Relaxed point defects in Zn24S17Se6 (Pm)

Each is one defect in a periodic cell, named by the atoms that it adds and removes. Nearby atoms may have rearranged, and its site needn't be the most stable one. Unless it was free, the lattice is the bulk crystal's, which may come from another functional.

One Zn vacancy (S51Se18Zn71), relaxed in r2SCAN:
140
Lattice="0 -11.4978 0 -11.5884 -22.9955 -0.0031 0.2538 0 -21.4948" pbc="T T T"
Zn -6.62 -22.996 -21.315
Zn -2.753 -11.498 -21.347
S -9.455 -30.635 -20.432
S -9.455 -26.854 -20.432
S -5.571 -19.244 -20.339
S -5.571 -15.25 -20.339
S -1.721 -15.25 -20.334
S -1.721 -7.746 -20.334
Zn -1.922 -13.058 -19.373
Zn -1.922 -9.937 -19.373
Zn -5.726 -21.416 -19.331
Zn -5.726 -13.077 -19.331
Zn -9.494 -28.744 -19.105
Zn -5.625 -17.247 -19.103
Zn -1.772 -5.749 -19.113
Zn -9.589 -25.3 -18.831
Zn -9.589 -20.691 -18.831
S -7.602 -24.847 -17.851
S -7.602 -21.144 -17.851
S -3.811 -13.314 -17.94
S -3.811 -9.682 -17.94
S 0.006 -9.669 -17.897
S 0.006 -1.829 -17.897
S -7.567 -17.247 -17.796
S -3.705 -17.247 -17.805
S 0.155 -5.749 -17.797
Zn -3.775 -19.237 -16.602
Zn -3.775 -15.256 -16.602
Zn -7.585 -26.807 -16.504
Zn -7.585 -19.184 -16.504
Zn -3.778 -11.498 -16.503
Zn 0.104 -11.498 -16.457
Zn 0.044 -7.704 -16.531
Zn 0.044 -3.794 -16.531
Zn -7.657 -22.996 -16.434
S -9.572 -30.695 -15.248
S -9.572 -26.794 -15.248
S -5.703 -22.996 -15.169
S -5.668 -19.191 -15.209
S -5.668 -15.303 -15.209
S -1.869 -15.297 -15.223
S -1.851 -11.498 -15.18
S -1.869 -7.699 -15.223
S -9.58 -22.996 -15.149
Zn -9.584 -28.744 -13.928
Zn -5.691 -17.247 -13.895
Zn -1.867 -5.749 -13.912
Zn -9.578 -24.933 -13.836
Zn -9.578 -21.058 -13.836
Zn -5.703 -21.08 -13.836
Zn -5.703 -13.413 -13.836
Zn -1.854 -13.412 -13.843
Zn -1.854 -9.584 -13.843
Se -7.651 -17.247 -12.455
Se -7.644 -24.921 -12.39
Se -7.644 -21.07 -12.39
Se -3.777 -17.247 -12.415
Se -3.778 -13.419 -12.376
Se -3.778 -9.577 -12.376
Se 0.076 -9.572 -12.384
Se 0.075 -5.749 -12.449
Se 0.076 -1.926 -12.384
Zn -7.657 -26.853 -10.925
Zn -7.658 -22.996 -10.917
Zn -7.657 -19.138 -10.925
Zn -3.788 -19.147 -10.905
Zn -3.788 -15.346 -10.905
Zn -3.788 -11.498 -10.901
Zn 0.073 -11.498 -10.91
Zn 0.07 -7.639 -10.917
Zn 0.07 -3.858 -10.917
Se -9.587 -30.64 -9.46
Se -9.587 -26.849 -9.46
Se -9.586 -22.996 -9.461
Se -5.73 -22.996 -9.464
Se -5.732 -19.145 -9.46
Se -5.732 -15.349 -9.46
Se -1.856 -11.498 -9.453
Se -1.857 -15.35 -9.448
Se -1.857 -7.645 -9.448
Zn -9.597 -24.92 -7.983
Zn -9.597 -21.071 -7.983
Zn -5.742 -21.073 -7.987
Zn -5.742 -13.42 -7.987
Zn -1.864 -13.421 -7.975
Zn -1.864 -9.574 -7.975
Zn -9.591 -28.744 -7.935
Zn -5.744 -17.247 -7.942
Zn -1.865 -5.749 -7.925
S -7.667 -24.914 -6.671
S -7.667 -21.077 -6.671
S -3.809 -13.415 -6.685
S -3.809 -9.581 -6.685
S 0.066 -9.578 -6.668
S 0.066 -1.919 -6.668
S -7.665 -17.247 -6.605
S -3.815 -17.247 -6.628
S 0.07 -5.749 -6.61
Zn -7.683 -26.797 -5.287
Zn -7.679 -22.996 -5.331
Zn -7.683 -19.194 -5.287
Zn -3.821 -19.19 -5.315
Zn -3.821 -15.303 -5.315
Zn -3.794 -11.498 -5.345
Zn 0.063 -7.691 -5.287
Zn 0.063 -3.807 -5.287
Zn 0.063 0 -5.325
S -9.6 -26.763 -3.962
S -9.596 -22.996 -4.022
S -9.6 -19.228 -3.962
S -5.742 -19.221 -3.974
S -5.742 -15.272 -3.974
S -1.896 -15.291 -4.012
S -5.732 -11.498 -4.042
S -1.878 -11.498 -4.044
S -1.896 -7.705 -4.012
Zn -1.934 -5.749 -2.755
Zn -9.67 -28.744 -2.743
Zn -5.78 -17.247 -2.736
Zn -9.688 -24.826 -2.574
Zn -9.688 -21.165 -2.574
Zn -5.726 -21.151 -2.627
Zn -1.799 -13.377 -2.646
Zn -5.726 -13.342 -2.627
Zn -1.799 -9.618 -2.646
S -7.725 -17.247 -1.446
S -3.863 -17.247 -1.427
S -0.021 -5.749 -1.447
S -11.566 -32.728 -1.273
S -11.566 -24.76 -1.273
S -7.647 -24.757 -1.269
S -7.647 -21.234 -1.269
S -3.768 -13.277 -1.294
S -3.768 -9.719 -1.294
Zn -7.699 -19.19 -0.178
Zn -3.877 -19.193 -0.152
Zn -7.699 -15.303 -0.178
Zn -3.877 -15.3 -0.152
Zn -0.101 -7.728 -0.244
Zn -0.101 -3.769 -0.244
